Relaxed structures from a DFT study of Hf(HN(CH3)2)(NH2) adsorbed on Hf/N-terminated HfN(100)

They can include metastable forms and reference structures, such as a clean host or a free molecule. Learned potentials proposed many of the starting structures, and made any amorphous part.

A slab (C2H9Hf41N42), relaxed in rev-vdW-DF2 with the first 40 atoms held:
94
Lattice="10.1277 0 0 0 10.1277 0 0 0 25" pbc="T T F"
N 0.01 0 6
Hf 5.074 0 6
N 3.048 1.013 6
Hf 8.112 1.013 6
Hf 1.023 2.026 6
N 6.087 2.026 6
Hf 4.061 3.038 6
N 9.125 3.038 6
N 2.035 4.051 6
Hf 7.099 4.051 6
Hf 0.01 5.064 6
N 5.074 5.064 6
Hf 3.048 6.077 6
N 8.112 6.077 6
N 1.023 7.089 6
Hf 6.087 7.089 6
N 4.061 8.102 6
Hf 9.125 8.102 6
Hf 2.035 9.115 6
N 7.099 9.115 6
Hf 0.01 0 8.265
N 5.074 0 8.265
Hf 3.048 1.013 8.265
N 8.112 1.013 8.265
N 1.023 2.026 8.265
Hf 6.087 2.026 8.265
N 4.061 3.038 8.265
Hf 9.125 3.038 8.265
Hf 2.035 4.051 8.265
N 7.099 4.051 8.265
N 0.01 5.064 8.265
Hf 5.074 5.064 8.265
N 3.048 6.077 8.265
Hf 8.112 6.077 8.265
Hf 1.023 7.089 8.265
N 6.087 7.089 8.265
Hf 4.061 8.102 8.265
N 9.125 8.102 8.265
N 2.035 9.115 8.265
Hf 7.099 9.115 8.265
Hf 5.069 0.016 10.52
Hf 8.104 1.014 10.52
Hf 1.051 2.032 10.525
N 2.029 4.05 10.549
Hf 7.079 4.047 10.516
Hf 0.027 5.057 10.518
Hf 3.056 6.049 10.527
Hf 6.082 7.077 10.519
Hf 9.127 8.106 10.522
Hf 2.043 9.126 10.524
N 0.014 0.008 10.557
N 3.054 1.011 10.578
N 6.08 2.029 10.575
Hf 4.059 3.039 10.625
N 9.128 3.039 10.562
N 5.073 5.063 10.58
N 8.118 6.071 10.559
N 1.03 7.091 10.554
N 4.062 8.096 10.566
N 7.094 9.111 10.56
Hf 9.124 3.034 12.709
Hf 8.126 6.086 12.706
Hf 1.017 7.102 12.699
Hf 4.067 8.095 12.714
Hf 7.112 9.107 12.715
Hf -0.001 10.121 12.712
Hf 3.042 0.969 12.829
N 8.127 1.007 12.849
N 0.996 2.014 12.801
Hf 6.141 1.997 12.792
N 4.061 3.036 12.811
Hf 2.008 4.069 12.828
N 7.148 4.069 12.778
Hf 5.11 5.086 12.829
N 10.125 5.072 12.816
N 3.04 6.105 12.805
N 9.132 8.1 12.849
N 5.09 10.077 12.785
N 6.096 7.091 12.853
N 2.039 9.104 12.854
Hf 4.078 3.018 14.933
N 2.166 3.977 15.118
H 1.402 3.42 15.526
H 2.154 4.915 15.54
H 6.189 2.03 16.057
H 4.673 0.359 16.741
N 5.433 2.323 16.715
H 6.339 4.209 16.959
C 4.978 1.133 17.459
C 5.957 3.391 17.587
H 5.777 0.738 18.111
H 4.11 1.396 18.081
H 6.766 3.018 18.238
H 5.146 3.781 18.219

A slab (C2H9Hf41N42), relaxed in rev-vdW-DF2 with the first 40 atoms held:
94
Lattice="10.1277 0 0 0 10.1277 0 0 0 25" pbc="T T F"
N 0.01 0 6
Hf 5.074 0 6
N 3.048 1.013 6
Hf 8.112 1.013 6
Hf 1.023 2.026 6
N 6.087 2.026 6
Hf 4.061 3.038 6
N 9.125 3.038 6
N 2.035 4.051 6
Hf 7.099 4.051 6
Hf 0.01 5.064 6
N 5.074 5.064 6
Hf 3.048 6.077 6
N 8.112 6.077 6
N 1.023 7.089 6
Hf 6.087 7.089 6
N 4.061 8.102 6
Hf 9.125 8.102 6
Hf 2.035 9.115 6
N 7.099 9.115 6
Hf 0.01 0 8.265
N 5.074 0 8.265
Hf 3.048 1.013 8.265
N 8.112 1.013 8.265
N 1.023 2.026 8.265
Hf 6.087 2.026 8.265
N 4.061 3.038 8.265
Hf 9.125 3.038 8.265
Hf 2.035 4.051 8.265
N 7.099 4.051 8.265
N 0.01 5.064 8.265
Hf 5.074 5.064 8.265
N 3.048 6.077 8.265
Hf 8.112 6.077 8.265
Hf 1.023 7.089 8.265
N 6.087 7.089 8.265
Hf 4.061 8.102 8.265
N 9.125 8.102 8.265
N 2.035 9.115 8.265
Hf 7.099 9.115 8.265
Hf 5.063 0.008 10.524
Hf 8.14 1.021 10.528
Hf 4.045 3.033 10.521
Hf 7.112 4.046 10.519
Hf 0.013 5.044 10.516
Hf 3.047 6.069 10.52
Hf 6.083 7.091 10.522
Hf 9.132 8.12 10.518
Hf 2.03 9.143 10.525
N 0.012 10.122 10.549
N 3.05 1.018 10.578
Hf 1.022 2.024 10.625
N 6.093 2.027 10.567
N 9.126 3.038 10.58
N 2.032 4.044 10.575
N 5.078 5.059 10.559
N 8.117 6.082 10.559
N 1.022 7.093 10.562
N 4.053 8.106 10.557
N 7.098 9.122 10.554
Hf 6.094 2.032 12.714
Hf 5.082 5.077 12.714
Hf 8.104 6.091 12.706
Hf 1.027 7.089 12.709
Hf 4.069 8.092 12.713
Hf 7.088 9.109 12.699
Hf 3.092 1.006 12.829
N 8.085 1.004 12.806
N 1.026 2.026 12.811
N 4.112 3.056 12.789
Hf 9.104 3.076 12.829
Hf 2.063 4.106 12.789
N 10.12 5.112 12.777
N 3.055 6.091 12.849
N 6.089 7.097 12.849
N 9.117 8.09 12.816
N 2.048 9.089 12.8
Hf 10.119 10.1 12.828
N 5.085 0.004 12.853
N 7.098 4.061 12.853
Hf 1.048 2.042 14.932
N 0.089 0.13 15.118
H 9.28 0.119 15.542
H 0.645 9.493 15.523
H 1.806 4.252 16.071
H 3.775 3.034 16.458
N 1.721 3.425 16.701
H 9.878 3.967 17.216
C 3.051 3.15 17.277
C 0.691 3.704 17.72
H 3.02 2.213 17.851
H 3.375 3.969 17.944
H 0.526 2.805 18.332
H 0.994 4.532 18.384

A slab (C2H9Hf41N42), relaxed in rev-vdW-DF2 with the first 40 atoms held:
94
Lattice="10.1277 0 0 0 10.1277 0 0 0 25" pbc="T T F"
N 0.01 0 6
Hf 5.074 0 6
N 3.048 1.013 6
Hf 8.112 1.013 6
Hf 1.023 2.026 6
N 6.087 2.026 6
Hf 4.061 3.038 6
N 9.125 3.038 6
N 2.035 4.051 6
Hf 7.099 4.051 6
Hf 0.01 5.064 6
N 5.074 5.064 6
Hf 3.048 6.077 6
N 8.112 6.077 6
N 1.023 7.089 6
Hf 6.087 7.089 6
N 4.061 8.102 6
Hf 9.125 8.102 6
Hf 2.035 9.115 6
N 7.099 9.115 6
Hf 0.01 0 8.265
N 5.074 0 8.265
Hf 3.048 1.013 8.265
N 8.112 1.013 8.265
N 1.023 2.026 8.265
Hf 6.087 2.026 8.265
N 4.061 3.038 8.265
Hf 9.125 3.038 8.265
Hf 2.035 4.051 8.265
N 7.099 4.051 8.265
N 0.01 5.064 8.265
Hf 5.074 5.064 8.265
N 3.048 6.077 8.265
Hf 8.112 6.077 8.265
Hf 1.023 7.089 8.265
N 6.087 7.089 8.265
Hf 4.061 8.102 8.265
N 9.125 8.102 8.265
N 2.035 9.115 8.265
Hf 7.099 9.115 8.265
N 3.042 1.011 10.549
Hf 8.092 1.009 10.516
Hf 1.04 2.019 10.518
Hf 4.069 3.01 10.528
Hf 7.095 4.038 10.519
Hf 0.012 5.068 10.522
Hf 3.056 6.088 10.524
Hf 6.081 7.105 10.52
Hf 9.117 8.104 10.52
Hf 2.063 9.121 10.525
N 0.013 0.001 10.562
Hf 5.072 0.001 10.625
N 6.086 2.024 10.58
N 9.13 3.033 10.559
N 2.043 4.053 10.554
N 5.075 5.058 10.566
N 8.107 6.073 10.559
N 1.027 7.097 10.557
N 4.067 8.101 10.578
N 7.093 9.118 10.575
Hf 9.139 3.047 12.706
Hf 2.03 4.063 12.699
Hf 5.08 5.056 12.714
Hf 8.125 6.069 12.714
Hf 1.012 7.082 12.712
Hf 0.01 10.123 12.709
Hf 3.021 1.031 12.828
N 8.161 1.031 12.777
N 1.01 2.033 12.816
Hf 6.124 2.047 12.829
N 4.052 3.066 12.805
N 0.017 5.062 12.849
N 6.103 7.039 12.787
Hf 4.054 8.059 12.829
N 9.139 8.096 12.849
N 2.009 9.103 12.801
Hf 7.154 9.087 12.79
N 5.074 10.125 12.811
N 7.109 4.053 12.853
N 3.052 6.066 12.853
Hf 5.091 10.105 14.933
N 3.179 0.936 15.118
H 2.415 0.379 15.525
H 3.166 1.873 15.542
H 7.272 9.276 16.064
H 5.947 7.399 16.562
N 6.466 9.434 16.709
H 7.134 1.261 17.124
C 6.129 8.147 17.347
C 6.83 0.359 17.675
H 5.212 8.259 17.942
H 6.945 7.802 18.006
H 7.656 0.035 18.332
H 5.959 0.603 18.3

A slab (C2H9Hf41N42), relaxed in rev-vdW-DF2 with the first 40 atoms held:
94
Lattice="10.1277 0 0 0 10.1277 0 0 0 25" pbc="T T F"
N 0.01 0 6
Hf 5.074 0 6
N 3.048 1.013 6
Hf 8.112 1.013 6
Hf 1.023 2.026 6
N 6.087 2.026 6
Hf 4.061 3.038 6
N 9.125 3.038 6
N 2.035 4.051 6
Hf 7.099 4.051 6
Hf 0.01 5.064 6
N 5.074 5.064 6
Hf 3.048 6.077 6
N 8.112 6.077 6
N 1.023 7.089 6
Hf 6.087 7.089 6
N 4.061 8.102 6
Hf 9.125 8.102 6
Hf 2.035 9.115 6
N 7.099 9.115 6
Hf 0.01 0 8.265
N 5.074 0 8.265
Hf 3.048 1.013 8.265
N 8.112 1.013 8.265
N 1.023 2.026 8.265
Hf 6.087 2.026 8.265
N 4.061 3.038 8.265
Hf 9.125 3.038 8.265
Hf 2.035 4.051 8.265
N 7.099 4.051 8.265
N 0.01 5.064 8.265
Hf 5.074 5.064 8.265
N 3.048 6.077 8.265
Hf 8.112 6.077 8.265
Hf 1.023 7.089 8.265
N 6.087 7.089 8.265
Hf 4.061 8.102 8.265
N 9.125 8.102 8.265
N 2.035 9.115 8.265
Hf 7.099 9.115 8.265
Hf 5.081 0.011 10.525
Hf 8.107 1.029 10.52
Hf 1.015 2.027 10.52
Hf 4.089 3.045 10.525
N 5.068 5.062 10.549
Hf 10.118 5.06 10.516
Hf 3.066 6.07 10.518
Hf 6.095 7.062 10.528
Hf 9.12 8.09 10.519
Hf 2.037 9.119 10.522
N 3.052 1.021 10.557
N 6.092 2.024 10.579
N 9.118 3.042 10.575
N 2.039 4.052 10.563
Hf 7.098 4.052 10.624
N 8.112 6.075 10.579
N 1.028 7.084 10.559
N 4.068 8.104 10.554
N 7.101 9.109 10.566
N 0.005 10.124 10.559
Hf 3.038 1.006 12.713
Hf 2.035 4.047 12.71
Hf 1.037 7.098 12.706
Hf 4.055 8.114 12.699
Hf 7.106 9.108 12.714
Hf 0.023 10.12 12.714
N 8.129 0.962 12.787
N 1.037 2.019 12.849
Hf 6.081 1.982 12.83
N 4.035 3.026 12.801
Hf 9.179 3.01 12.79
N 7.1 4.049 12.811
N 0.059 5.082 12.777
Hf 5.046 5.082 12.828
N 3.036 6.084 12.816
Hf 8.149 6.098 12.828
N 6.078 7.118 12.805
N 2.043 9.113 12.849
N 9.135 8.104 12.853
N 5.078 10.117 12.854
Hf 7.119 4.034 14.933
N 5.204 4.987 15.118
H 4.44 4.429 15.524
H 5.19 5.925 15.541
H 9.322 3.269 16.071
H 8.058 1.348 16.552
N 8.508 3.399 16.711
H 9.106 5.373 17.141
C 8.209 2.098 17.341
C 8.829 4.459 17.685
H 7.285 2.177 17.93
H 9.031 1.778 18.005
H 9.661 4.16 18.346
H 7.945 4.669 18.304

A slab (C2H9Hf41N42), relaxed in rev-vdW-DF2 with the first 40 atoms held:
94
Lattice="10.1277 0 0 0 10.1277 0 0 0 25" pbc="T T F"
N 0.01 0 6
Hf 5.074 0 6
N 3.048 1.013 6
Hf 8.112 1.013 6
Hf 1.023 2.026 6
N 6.087 2.026 6
Hf 4.061 3.038 6
N 9.125 3.038 6
N 2.035 4.051 6
Hf 7.099 4.051 6
Hf 0.01 5.064 6
N 5.074 5.064 6
Hf 3.048 6.077 6
N 8.112 6.077 6
N 1.023 7.089 6
Hf 6.087 7.089 6
N 4.061 8.102 6
Hf 9.125 8.102 6
Hf 2.035 9.115 6
N 7.099 9.115 6
Hf 0.01 0 8.265
N 5.074 0 8.265
Hf 3.048 1.013 8.265
N 8.112 1.013 8.265
N 1.023 2.026 8.265
Hf 6.087 2.026 8.265
N 4.061 3.038 8.265
Hf 9.125 3.038 8.265
Hf 2.035 4.051 8.265
N 7.099 4.051 8.265
N 0.01 5.064 8.265
Hf 5.074 5.064 8.265
N 3.048 6.077 8.265
Hf 8.112 6.077 8.265
Hf 1.023 7.089 8.265
N 6.087 7.089 8.265
Hf 4.061 8.102 8.265
N 9.125 8.102 8.265
N 2.035 9.115 8.265
Hf 7.099 9.115 8.265
Hf 8.114 1.016 10.522
Hf 1.03 2.037 10.525
Hf 4.056 3.054 10.521
Hf 7.092 4.053 10.52
Hf 0.038 5.07 10.525
N 1.016 7.088 10.549
Hf 6.067 7.086 10.516
Hf 9.142 8.096 10.518
Hf 2.043 9.087 10.528
Hf 5.069 10.115 10.519
N 0.017 0.002 10.554
N 3.05 1.007 10.566
N 6.082 2.022 10.559
N 9.129 3.046 10.557
N 2.041 4.05 10.578
N 5.067 5.067 10.575
Hf 3.046 6.077 10.624
N 8.115 6.077 10.562
N 4.061 8.101 10.58
N 7.105 9.11 10.559
Hf 0.004 0.012 12.699
Hf 3.054 1.005 12.714
Hf 6.1 2.017 12.714
Hf 9.114 3.031 12.712
Hf 8.112 6.072 12.709
Hf 7.114 9.124 12.706
N 8.119 1.011 12.849
N 4.078 2.988 12.789
Hf 2.028 4.008 12.829
N 7.114 4.045 12.849
Hf 5.129 5.037 12.79
N 10.111 5.052 12.8
N 3.048 6.074 12.811
Hf 0.995 7.108 12.827
N 6.135 7.107 12.777
Hf 4.098 8.123 12.829
N 9.113 8.11 12.816
N 2.027 9.143 12.806
N 5.083 0.002 12.853
N 1.026 2.015 12.853
Hf 3.064 6.053 14.933
N 1.152 7.012 15.118
H 0.387 6.457 15.524
H 1.142 7.95 15.541
H 5.275 5.318 16.09
H 4.072 3.335 16.46
N 4.441 5.394 16.711
H 4.953 7.37 17.237
C 4.174 4.059 17.282
C 4.696 6.424 17.735
H 3.232 4.08 17.847
H 4.99 3.742 17.955
H 3.788 6.577 18.338
H 5.52 6.129 18.408
